Relaxed crystal structures

TlZnPO4 (P21), relaxed in r2SCAN:
{"group": "P2_1", "cell": {"a": 8.756, "b": 5.48, "c": 8.774, "beta": 90.91}, "sites": [["Tl", "2a", 0.0022, 0, 0.1888], ["Tl", "2a", 0.4953, 0.5203, 0.6808], ["Zn", "2a", 0.1732, 0.0118, 0.5975], ["Zn", "2a", 0.3286, 0.4863, 0.0742], ["P", "2a", 0.1912, 0.5118, 0.4006], ["P", "2a", 0.3072, 0.9891, 0.9317], ["O", "2a", 0.0321, 0.492, 0.3235], ["O", "2a", 0.2012, 0.3553, 0.5464], ["O", "2a", 0.2191, 0.7803, 0.0106], ["O", "2a", 0.2198, 0.2299, 0.9584], ["O", "2a", 0.2265, 0.7808, 0.44], ["O", "2a", 0.3128, 0.4193, 0.2887], ["O", "2a", 0.3205, 0.9358, 0.7602], ["O", "2a", 0.467, 0.011, 0.0063]]}

RbZnPO4 (P21), relaxed in r2SCAN:
{"group": "P2_1", "cell": {"a": 8.886, "b": 5.413, "c": 8.901, "beta": 89.69}, "sites": [["Rb", "2a", 0.003, 0, 0.1872], ["Rb", "2a", 0.4901, 0.463, 0.6983], ["Zn", "2a", 0.1703, 0.0099, 0.5924], ["Zn", "2a", 0.3253, 0.4655, 0.0767], ["P", "2a", 0.1905, 0.5076, 0.4014], ["P", "2a", 0.3064, 0.9731, 0.9215], ["O", "2a", 0.0334, 0.4769, 0.3312], ["O", "2a", 0.2025, 0.3614, 0.5499], ["O", "2a", 0.2238, 0.7603, 0.0032], ["O", "2a", 0.221, 0.2156, 0.9566], ["O", "2a", 0.2232, 0.784, 0.4307], ["O", "2a", 0.3098, 0.4072, 0.2906], ["O", "2a", 0.3101, 0.9253, 0.7508], ["O", "2a", 0.4667, -0.0025, -0.0185]]}

LiZnPO4 (Pna21), relaxed in r2SCAN:
{"group": "Pna2_1", "cell": {"a": 10.004, "b": 4.96, "c": 6.654}, "sites": [["Li", "4a", 0.1547, 0.3151, 0], ["Zn", "4a", 0.1552, 0.3148, 0.5004], ["P", "4a", 0.4065, 0.3167, 0.2502], ["O", "4a", 0.3408, 0.2011, 0.0589], ["O", "4a", 0.3398, 0.1997, 0.44], ["O", "4a", 0.056, 0.2562, 0.252], ["O", "4a", 0.1144, 0.125, 0.7492]]}

Li2ZnSiO4 (Pc), relaxed in r2SCAN:
{"group": "Pn", "cell": {"a": 6.217, "b": 5.297, "c": 4.944, "beta": 90.26}, "sites": [["Zn", "2a", 0.25, 0.3308, 0.99], ["Li", "2a", 0.755, 0.3237, 0.9882], ["Li", "2a", 0.5032, 0.8414, 0.9872], ["Si", "2a", 0.0033, 0.8276, -0.0059], ["O", "2a", 0.2203, 0.684, 0.8849], ["O", "2a", 0.7858, 0.6827, 0.8865], ["O", "2a", 0.0036, 0.1199, 0.8866], ["O", "2a", 0.5032, 0.1789, 0.8249]]}

ZnP2O6 (C2), relaxed in r2SCAN:
{"group": "C2", "cell": {"a": 9.317, "b": 4.508, "c": 5.502, "beta": 90.62}, "sites": [["Zn", "2a", 0, 0.481, 0], ["P", "4c", 0.2683, 0.2945, 0.3303], ["O", "4c", 0.1492, 0.2459, 0.1517], ["O", "4c", 0.4161, 0.2173, 0.2538], ["O", "4c", 0.2685, 0.6309, 0.4192]]}

ZnP2O6 (C2), relaxed in r2SCAN:
{"group": "C2", "cell": {"a": 6.791, "b": 9.151, "c": 4.889, "beta": 95.14}, "sites": [["Zn", "2a", 0, 0.203, 0], ["P", "4c", 0.1262, 0.9012, 0.7674], ["O", "2a", 0, 0.8363, 0], ["O", "2b", 0, 0.8435, 0.5], ["O", "4c", 0.1303, 0.0639, 0.7754], ["O", "4c", 0.3185, 0.8234, 0.7811]]}

ZnP2O6 (P1), relaxed in r2SCAN:
{"group": "P1", "cell": {"a": 4.671, "b": 5.658, "c": 5.746, "alpha": 111.25, "beta": 95.37, "gamma": 88.36}, "sites": [["Zn", "1a", 0, 0, 0], ["P", "1a", 0.1789, 0.1613, 0.5773], ["P", "1a", 0.7063, 0.4348, 0.8464], ["O", "1a", 0.1995, -0.0222, 0.7104], ["O", "1a", 0.2362, 0.0642, 0.3089], ["O", "1a", 0.3818, 0.4025, 0.7276], ["O", "1a", 0.7584, 0.294, 1.0208], ["O", "1a", 0.7648, 0.711, 0.9462], ["O", "1a", 0.8731, 0.2974, 0.5996]]}

ZnP2O6 (P21), relaxed in r2SCAN:
{"group": "P2_1", "cell": {"a": 7.362, "b": 6.689, "c": 6.894, "beta": 122.97}, "sites": [["Zn", "2a", 0.1667, 0, 0.4001], ["P", "2a", 0.4979, 0.1585, 0.2833], ["P", "2a", 0.2974, 0.3235, 0.8089], ["O", "2a", 0.2825, 0.1546, 0.2555], ["O", "2a", 0.4796, 0.2713, 0.0706], ["O", "2a", 0.1409, 0.4668, 0.8061], ["O", "2a", 0.2138, 0.1361, 0.6722], ["O", "2a", 0.6863, 0.2454, 0.4974], ["O", "2a", 0.4467, 0.4328, 0.7403]]}

ZnP2O6 (I-42m), relaxed in r2SCAN:
{"group": "I-42m", "cell": {"a": 8.634, "c": 8.998}, "sites": [["Zn", "4d", 0, 0.5, 0.25], ["P", "8g", 0.2422, 0, 0.5], ["O", "8i", 0.1274, 0.1274, 0.4335], ["O", "16j", 0.3288, 0.0665, 0.6279]]}

ZnP2O6 (Aea2), relaxed in r2SCAN:
{"group": "Aea2", "cell": {"a": 12.443, "b": 12.662, "c": 8.392}, "sites": [["Zn", "8b", 0.1178, 0.8645, 0.5], ["P", "8b", 0.139, 0.1122, 0.4989], ["P", "8b", 0.2408, 0.7359, 0.2528], ["O", "8b", 0.1625, 0.0045, 0.4373], ["O", "8b", 0.9698, 0.8634, 0.5625], ["O", "8b", 0.2193, 0.8303, 0.6658], ["O", "8b", 0.1416, 0.75, 0.3503], ["O", "8b", 0.2257, 0.1383, 0.6338], ["O", "8b", 0.1621, 0.1955, 0.3606]]}

CsZnPO4 (Pna21), relaxed in r2SCAN:
{"group": "Pna2_1", "cell": {"a": 9.383, "b": 9.269, "c": 5.407}, "sites": [["Cs", "4a", 0.0034, 0.2065, 0], ["Zn", "4a", 0.1741, 0.5853, -0.0058], ["P", "4a", 0.1925, 0.4137, 0.4931], ["O", "4a", 0.0307, 0.3934, 0.4908], ["O", "4a", 0.2365, 0.5413, 0.3254], ["O", "4a", 0.2454, 0.445, 0.7586], ["O", "4a", 0.2639, 0.2759, 0.3949]]}
